Relaxed point defects in HgCd4Te5 (R3m)

Each is one defect in a periodic cell, named by the atoms that it adds and removes. Nearby atoms may have rearranged, and its site needn't be the most stable one. Unless it was free, the lattice is the bulk crystal's, which may come from another functional.

Sb in place of one Te atom (Cd28Hg7SbTe34, charge +1), loosely relaxed in r2SCAN+rVV10:
70
Lattice="-9.2207 -7.9853 0 2.3052 -11.978 0 0 -2.6618 18.8117" pbc="T T T"
Hg -4.521 -8.227 0.079
Hg -2.496 -4.084 0.059
Hg -7.206 -11.49 0.244
Hg -2.793 -12.298 0.27
Hg -0.058 -7.032 0.531
Te -6.907 -19.947 2.666
Te -4.597 -15.944 2.765
Te -2.308 -3.984 2.844
Te -6.916 -12.021 2.92
Te -2.27 -11.924 2.922
Te -4.693 -7.994 2.858
Te -0.033 -7.976 3.098
Cd -6.832 -17.346 3.737
Cd 0.094 -13.293 3.737
Cd -4.631 -5.307 3.743
Cd -4.551 -13.357 3.833
Cd -7.011 -9.311 3.814
Cd -2.425 -9.259 3.862
Cd -0.046 -5.288 3.906
Te -6.915 -17.318 6.559
Te -4.62 -13.318 6.626
Te -0.003 -13.304 6.554
Te -6.928 -9.315 6.614
Te -4.582 -5.305 6.552
Te -2.331 -9.327 6.657
Te -0.001 -5.318 6.685
Cd -4.578 -18.609 7.473
Cd -6.911 -14.685 7.545
Cd -2.288 -14.643 7.535
Cd 0.007 -10.659 7.516
Cd -0.017 -2.647 7.533
Cd -4.634 -10.663 7.568
Cd -2.319 -6.658 7.565
Te -4.541 -18.609 10.281
Te -0.006 -10.643 10.33
Te 0.008 -2.705 10.329
Te -6.899 -14.658 10.357
Te -2.296 -14.636 10.356
Te -4.6 -10.661 10.381
Te -2.306 -6.63 10.377
Cd -6.862 -19.971 11.052
Cd -4.591 -15.983 11.285
Cd -6.902 -12.001 11.277
Cd -2.284 -11.99 11.308
Cd -4.591 -8.002 11.281
Cd 0.002 -7.985 11.25
Cd -2.302 -3.975 11.32
Te -6.777 -20.054 13.861
Te -4.634 -16.039 14.113
Te -6.879 -11.985 14.101
Te -2.24 -12.035 14.142
Te -4.537 -7.985 14.1
Te 0.015 -8 14.07
Te 0.037 -15.922 14.157
Cd -6.951 -17.456 14.875
Cd -4.58 -13.367 14.932
Cd -2.268 -17.294 14.973
Cd 0.182 -13.243 15.033
Cd -2.252 -9.362 15.006
Cd -6.838 -9.319 15.034
Cd 0.053 -5.35 14.977
Sb -7.245 -18.108 17.607
Te -2.409 -17.354 17.815
Te -4.768 -13.481 17.798
Te 0.46 -12.606 17.803
Te -6.673 -9.36 17.84
Te -0.246 -5.261 17.807
Te -2.399 -9.354 17.856
Hg -9.102 -10.518 18.567
Hg -4.832 -18.646 18.729

Sb in place of one Te atom (Cd28Hg7SbTe34, charge +3), loosely relaxed in r2SCAN+rVV10:
70
Lattice="-9.2207 -7.9853 0 2.3052 -11.978 0 0 -2.6618 18.8117" pbc="T T T"
Hg -2.26 -4.032 -0.002
Hg -2.262 -12.014 0.2
Hg -8.423 -8.456 0.25
Hg 0.005 -8.022 0.183
Sb 1.578 -11.573 2.295
Te -7.063 -11.97 2.695
Te -4.632 -7.858 2.729
Te -4.701 -15.98 2.798
Te -2.412 -3.88 2.797
Te -2.629 -11.931 2.981
Te -0.147 -7.763 2.973
Cd -7.071 -17.158 3.738
Cd -4.899 -13.37 3.848
Cd -0.266 -13.222 3.751
Cd -2.398 -9.231 3.821
Cd -4.686 -5.235 3.797
Cd -6.476 -9.554 3.882
Cd -0.139 -5.095 3.884
Te -6.965 -17.31 6.527
Te -0.015 -13.268 6.534
Te -4.683 -13.298 6.631
Te -6.985 -9.267 6.576
Te -2.377 -9.301 6.62
Te -4.617 -5.263 6.582
Te -0.027 -5.295 6.651
Cd -4.623 -18.554 7.484
Cd -6.961 -14.67 7.548
Cd -2.328 -14.578 7.524
Cd -0.056 -10.623 7.519
Cd -2.346 -6.638 7.531
Cd -4.685 -10.626 7.562
Cd -0.063 -2.641 7.555
Te -4.583 -18.619 10.291
Te -6.914 -14.66 10.344
Te -2.29 -14.626 10.338
Te 0.002 -10.661 10.327
Te -2.303 -6.661 10.333
Te -4.624 -10.636 10.361
Te 0 -2.641 10.359
Cd -6.879 -19.925 11.235
Cd -4.595 -15.971 11.249
Cd -6.924 -11.997 11.241
Cd -0.003 -8.003 11.238
Cd -2.3 -4.013 11.25
Cd -2.316 -11.967 11.263
Cd -4.604 -7.971 11.276
Te -6.793 -19.956 14.075
Te -4.583 -16.021 14.073
Te -6.83 -12.034 14.065
Te -2.296 -11.969 14.112
Te -4.556 -7.992 14.096
Te 0.054 -8.003 14.051
Te -2.27 -4.08 14.099
Cd 0.076 -13.337 14.459
Cd -6.898 -17.303 15.031
Cd -4.556 -13.396 15.026
Cd -6.825 -9.399 14.966
Cd -2.235 -9.292 15.004
Cd 0.093 -5.349 14.962
Cd -2.307 -17.327 15.053
Te -6.888 -17.47 17.847
Te -4.489 -13.384 17.85
Te -6.733 -9.323 17.779
Te -2.161 -9.347 17.826
Te 0.102 -5.487 17.776
Te -2.233 -17.288 17.874
Hg -6.787 -14.805 18.646
Te 0.299 -13.495 18.632
Hg -4.458 -10.702 18.708
Hg -4.512 -18.647 18.805

Sb in place of one Te atom (Cd28Hg7SbTe34, charge +2, atomic moments summing to 0.6 μB), relaxed in r2SCAN+rVV10:
70
Lattice="-9.2207 -7.9853 0 2.3052 -11.978 0 0 -2.6618 18.8117" pbc="T T T"
Hg -4.473 -15.936 0
Hg -2.267 -4.051 0.003
Hg -2.237 -11.972 0.202
Hg 0.008 -8.085 0.187
Hg -8.261 -8.515 0.272
Sb 1.621 -11.617 2.249
Te -7.088 -11.954 2.673
Te -4.654 -7.848 2.701
Te -4.713 -15.969 2.805
Te -2.433 -3.885 2.802
Te -2.638 -11.915 2.977
Te -0.147 -7.766 2.97
Cd -7.07 -17.207 3.701
Cd -0.251 -13.208 3.707
Cd -4.922 -13.36 3.84
Cd -6.534 -9.518 3.83
Cd -2.409 -9.219 3.811
Cd -4.701 -5.246 3.809
Cd -0.147 -5.09 3.885
Te -6.974 -17.315 6.507
Te -0.019 -13.264 6.507
Te -7.005 -9.265 6.547
Te -4.693 -13.293 6.629
Te -2.391 -9.295 6.62
Te -4.624 -5.265 6.597
Te -0.029 -5.284 6.659
Cd -4.635 -18.564 7.477
Cd -6.963 -14.686 7.541
Cd -2.322 -14.571 7.507
Cd -0.06 -10.628 7.506
Cd -2.342 -6.639 7.538
Cd -4.7 -10.622 7.555
Cd -0.073 -2.631 7.564
Te -4.596 -18.626 10.297
Te -6.919 -14.661 10.346
Te -2.291 -14.62 10.339
Te -0.003 -10.667 10.328
Te -4.629 -10.63 10.368
Te -2.306 -6.648 10.352
Te -0.005 -2.629 10.376
Cd -4.591 -15.975 11.245
Cd -6.924 -12.001 11.241
Cd -0.004 -8.012 11.234
Cd -6.885 -19.924 11.268
Cd -2.319 -11.969 11.278
Cd -4.607 -7.968 11.282
Cd -2.301 -4.003 11.274
Te -6.806 -19.949 14.112
Te -4.588 -16.024 14.071
Te -6.832 -12.032 14.068
Te -2.293 -11.97 14.138
Te -4.562 -7.991 14.105
Te 0.048 -7.998 14.051
Te -2.275 -4.065 14.128
Cd 0.076 -13.334 14.566
Cd -6.902 -17.288 15.049
Cd -4.557 -13.403 15.026
Cd -6.83 -9.403 14.975
Cd -2.236 -9.288 15.014
Cd 0.096 -5.345 14.972
Cd -2.313 -17.331 15.061
Te -4.501 -13.39 17.846
Te -2.136 -9.352 17.832
Te -6.706 -9.281 17.781
Te 0.093 -5.486 17.777
Te -6.892 -17.494 17.854
Te -2.211 -17.249 17.875
Hg -6.792 -14.837 18.609
Te 0.353 -13.533 18.591
Hg -4.438 -10.712 18.661

Sb in place of one Te atom (Cd64Hg16SbTe79, charge -1), relaxed in r2SCAN+rVV10:
160
Lattice="-18.4414 0 0 -9.2207 -15.9707 0 -9.2207 5.3236 18.8117" pbc="T T T"
Te -25.353 -11.978 2.827
Te -20.763 -11.985 2.833
Te -16.118 -11.987 2.828
Te -11.522 -11.979 2.827
Te -23.031 -7.99 2.803
Te -18.436 -7.964 2.838
Te -13.839 -7.995 2.803
Te -9.214 -7.988 2.826
Te -20.74 -3.987 2.825
Te -16.131 -3.991 2.831
Te -11.522 -3.992 2.825
Te -6.907 -3.988 2.826
Te -18.437 0.002 2.819
Te -13.828 0 2.829
Te -9.217 0.017 2.805
Te -4.605 0.004 2.826
Cd -18.442 -13.283 3.745
Cd -25.335 -9.309 3.741
Cd -20.725 -9.327 3.745
Cd -16.154 -9.331 3.746
Cd -11.537 -9.311 3.741
Cd -23.043 -5.336 3.74
Cd -13.831 -5.343 3.739
Cd -9.216 -5.323 3.746
Cd -11.512 -1.321 3.74
Cd -6.925 -1.316 3.74
Cd -27.66 -13.307 3.752
Cd -23.052 -13.31 3.773
Cd -13.831 -13.306 3.771
Cd -18.441 -5.318 3.774
Cd -20.746 -1.327 3.753
Cd -16.135 -1.33 3.755
Te -27.664 -13.314 6.583
Te -23.052 -13.308 6.603
Te -18.441 -13.307 6.582
Te -13.832 -13.306 6.601
Te -25.352 -9.313 6.576
Te -20.745 -9.316 6.582
Te -16.136 -9.317 6.582
Te -11.528 -9.315 6.576
Te -23.051 -5.326 6.575
Te -18.442 -5.322 6.604
Te -13.832 -5.328 6.574
Te -9.22 -5.323 6.578
Te -20.743 -1.326 6.584
Te -16.14 -1.328 6.585
Te -11.523 -1.328 6.576
Te -6.918 -1.327 6.575
Cd -27.662 -10.648 7.51
Cd -23.049 -10.641 7.532
Cd -18.443 -10.647 7.526
Cd -13.835 -10.641 7.532
Cd -25.357 -6.654 7.524
Cd -20.752 -6.66 7.533
Cd -16.135 -6.661 7.532
Cd -11.529 -6.656 7.524
Cd -23.054 -2.662 7.511
Cd -18.444 -2.66 7.542
Cd -13.832 -2.664 7.51
Cd -9.222 -2.661 7.524
Cd -20.75 1.332 7.542
Cd -16.14 1.331 7.542
Cd -11.521 1.33 7.532
Cd -6.924 1.331 7.532
Te -27.664 -10.656 10.334
Te -25.361 -6.652 10.347
Te -11.529 -6.651 10.346
Te -23.046 -2.655 10.336
Te -13.847 -2.653 10.334
Te -9.225 -2.661 10.346
Te -23.053 -10.64 10.359
Te -18.445 -10.645 10.353
Te -13.837 -10.638 10.358
Te -20.754 -6.658 10.359
Te -16.138 -6.656 10.359
Te -18.446 -2.661 10.365
Te -20.753 1.336 10.367
Te -16.138 1.335 10.366
Te -11.526 1.332 10.359
Te -6.925 1.334 10.359
Cd -29.974 -11.968 11.304
Cd -25.362 -11.97 11.306
Cd -20.752 -11.976 11.302
Cd -16.143 -11.974 11.301
Cd -27.669 -7.999 11.275
Cd -23.065 -7.981 11.313
Cd -18.448 -7.985 11.302
Cd -13.831 -7.978 11.311
Cd -25.35 -3.984 11.28
Cd -20.758 -3.995 11.303
Cd -16.139 -3.994 11.303
Cd -11.548 -3.982 11.278
Cd -23.064 0 11.303
Cd -18.448 0.003 11.309
Cd -13.833 -0.001 11.305
Cd -9.228 -0.006 11.311
Te -29.969 -11.971 14.123
Te -32.267 -7.979 14.125
Te -27.664 -8.018 14.082
Te -23.059 -7.982 14.128
Te -18.444 -7.988 14.121
Te -25.334 -3.981 14.088
Te -20.751 -3.99 14.121
Te -16.134 -3.992 14.121
Te -11.55 -3.979 14.085
Te -27.661 -0.007 14.126
Te -23.057 -0.001 14.122
Te -18.441 0.003 14.126
Te -13.825 -0.004 14.123
Te -16.138 3.998 14.124
Te -11.525 3.995 14.122
Te -6.921 3.997 14.12
Cd -27.666 -5.33 14.95
Cd -29.966 -9.313 15.087
Cd -25.367 -9.315 15.089
Cd -20.76 -9.312 15.063
Cd -16.131 -9.31 15.061
Cd -23.057 -5.318 15.084
Cd -18.445 -5.322 15.053
Cd -13.83 -5.316 15.083
Cd -25.358 -1.34 15.085
Cd -20.75 -1.329 15.062
Cd -16.137 -1.331 15.063
Cd -11.529 -1.34 15.088
Cd -23.056 2.663 15.053
Cd -18.446 2.665 15.063
Cd -13.837 2.66 15.054
Cd -9.225 2.652 15.061
Sb -27.664 -5.32 17.701
Te -34.575 -9.318 17.876
Te -29.991 -9.281 17.894
Te -25.344 -9.283 17.895
Te -20.753 -9.318 17.876
Te -32.25 -5.357 17.889
Te -23.07 -5.364 17.888
Te -18.44 -5.322 17.868
Te -29.918 -1.339 17.893
Te -25.384 -1.331 17.892
Te -20.75 -1.34 17.876
Te -16.115 -1.34 17.877
Te -27.662 2.653 17.875
Te -23.046 2.657 17.867
Te -18.438 2.673 17.877
Te -13.832 2.658 17.869
Hg -27.675 -10.604 18.762
Hg -25.544 -6.556 18.794
Hg -20.757 -6.643 18.8
Hg -16.129 -6.639 18.799
Hg -29.787 -6.548 18.798
Hg -27.652 -2.871 18.807
Hg -32.225 -2.689 18.76
Hg -23.09 -2.697 18.758
Hg -18.436 -2.657 18.799
Hg -25.349 1.311 18.804
Hg -20.742 1.322 18.799
Hg -16.146 1.323 18.8
Hg -11.546 1.305 18.795
Hg -23.037 5.316 18.801
Hg -13.864 5.317 18.797
Hg -9.227 5.317 18.792

Sb in place of one Te atom (Cd64Hg16SbTe79, atomic moments summing to 0.7 μB), relaxed in r2SCAN+rVV10:
160
Lattice="-18.4414 0 0 -9.2207 -15.9707 0 -9.2207 5.3236 18.8117" pbc="T T T"
Hg -25.353 -11.983 0.004
Hg -11.528 -11.987 0.001
Hg -20.612 -11.865 0.016
Hg -18.461 -8.121 0.003
Hg -2.315 -3.989 0
Hg -18.439 -0.009 0.001
Te -25.355 -11.975 2.827
Te -20.753 -11.982 2.843
Te -16.112 -11.983 2.816
Te -11.52 -11.977 2.826
Te -23.038 -7.987 2.815
Te -18.433 -7.966 2.839
Te -13.833 -7.989 2.818
Te -9.215 -7.984 2.825
Te -20.742 -3.985 2.826
Te -16.132 -3.99 2.824
Te -11.523 -3.989 2.824
Te -6.91 -3.988 2.822
Te -18.437 0.001 2.826
Te -13.827 0.001 2.824
Te -9.216 0.012 2.813
Te -4.604 0.001 2.823
Cd -27.66 -13.312 3.765
Cd -23.055 -13.315 3.77
Cd -18.425 -13.295 3.753
Cd -13.826 -13.315 3.764
Cd -25.345 -9.31 3.756
Cd -20.731 -9.319 3.76
Cd -16.141 -9.332 3.756
Cd -11.526 -9.314 3.756
Cd -23.047 -5.328 3.752
Cd -18.441 -5.314 3.77
Cd -13.828 -5.33 3.754
Cd -9.216 -5.321 3.754
Cd -20.747 -1.33 3.763
Cd -16.133 -1.333 3.76
Cd -11.514 -1.326 3.754
Cd -6.917 -1.326 3.752
Te -27.66 -13.312 6.587
Te -23.052 -13.31 6.592
Te -18.438 -13.307 6.582
Te -13.825 -13.309 6.589
Te -25.354 -9.318 6.58
Te -20.745 -9.314 6.588
Te -16.131 -9.314 6.585
Te -11.524 -9.318 6.581
Te -23.047 -5.321 6.578
Te -18.438 -5.315 6.594
Te -13.832 -5.322 6.579
Te -9.22 -5.321 6.579
Te -20.74 -1.325 6.585
Te -16.138 -1.327 6.583
Te -11.527 -1.327 6.579
Te -6.911 -1.327 6.578
Cd -27.66 -10.65 7.519
Cd -23.048 -10.647 7.525
Cd -18.438 -10.647 7.52
Cd -13.83 -10.649 7.524
Cd -25.353 -6.656 7.515
Cd -20.744 -6.655 7.523
Cd -16.135 -6.657 7.523
Cd -11.526 -6.656 7.516
Cd -23.047 -2.661 7.515
Cd -18.44 -2.659 7.53
Cd -13.832 -2.662 7.515
Cd -9.219 -2.659 7.514
Cd -20.745 1.33 7.532
Cd -16.135 1.329 7.532
Cd -11.52 1.332 7.523
Cd -6.914 1.332 7.522
Te -27.661 -10.654 10.336
Te -23.053 -10.645 10.347
Te -18.442 -10.646 10.344
Te -13.829 -10.645 10.346
Te -25.357 -6.655 10.336
Te -20.748 -6.651 10.346
Te -16.136 -6.651 10.345
Te -11.527 -6.652 10.336
Te -23.043 -2.655 10.334
Te -13.841 -2.654 10.332
Te -9.223 -2.66 10.336
Te -11.526 1.332 10.346
Te -6.915 1.332 10.345
Te -18.441 -2.655 10.351
Te -20.746 1.336 10.354
Te -16.136 1.334 10.352
Cd -29.966 -11.974 11.289
Cd -25.358 -11.976 11.289
Cd -20.748 -11.978 11.282
Cd -16.136 -11.977 11.28
Cd -27.663 -7.992 11.267
Cd -23.053 -7.984 11.286
Cd -18.442 -7.984 11.28
Cd -13.831 -7.984 11.282
Cd -25.351 -3.99 11.257
Cd -20.746 -3.991 11.284
Cd -16.137 -3.991 11.283
Cd -11.536 -3.988 11.262
Cd -23.052 0.001 11.286
Cd -18.441 0.004 11.29
Cd -13.832 0.001 11.287
Cd -9.221 -0.002 11.285
Te -29.965 -11.969 14.113
Te -25.357 -11.97 14.11
Te -32.267 -7.983 14.107
Te -27.66 -7.994 14.079
Te -23.06 -7.983 14.11
Te -18.443 -7.984 14.106
Te -25.343 -3.985 14.073
Te -20.751 -3.99 14.11
Te -16.135 -3.988 14.108
Te -11.54 -3.981 14.076
Te -27.661 -0.009 14.109
Te -23.054 0 14.112
Te -18.44 0.006 14.114
Te -13.826 0.002 14.109
Te -11.526 3.991 14.108
Te -6.915 3.991 14.106
Cd -20.753 -9.316 15.038
Cd -16.133 -9.316 15.034
Cd -27.662 -5.317 14.995
Cd -18.442 -5.321 15.035
Cd -13.826 -5.319 15.047
Cd -20.746 -1.329 15.042
Cd -16.133 -1.326 15.044
Cd -23.047 2.662 15.039
Cd -18.439 2.669 15.046
Cd -13.836 2.663 15.042
Cd -9.221 2.654 15.038
Cd -29.957 -9.308 15.061
Cd -25.367 -9.312 15.068
Cd -23.06 -5.321 15.056
Cd -25.357 -1.342 15.055
Cd -11.527 -1.339 15.061
Sb -27.661 -5.277 17.746
Te -34.568 -9.315 17.861
Te -29.962 -9.258 17.883
Te -25.335 -9.281 17.883
Te -20.743 -9.32 17.864
Te -32.249 -5.33 17.873
Te -23.073 -5.348 17.881
Te -18.437 -5.317 17.862
Te -29.943 -1.312 17.879
Te -25.373 -1.345 17.881
Te -20.746 -1.33 17.866
Te -16.126 -1.326 17.865
Te -27.656 2.658 17.864
Te -23.042 2.667 17.862
Te -18.438 2.68 17.866
Te -13.831 2.669 17.861
Hg -32.25 -10.64 18.808
Hg -27.655 -10.612 18.786
Hg -25.524 -6.566 18.786
Hg -32.243 -2.664 18.791
Hg -23.06 -2.684 18.795
Hg -18.433 -2.655 18.808
Hg -25.351 1.314 18.807
Hg -20.735 1.332 18.807
Hg -16.137 1.334 18.805
Hg -13.847 5.323 18.806
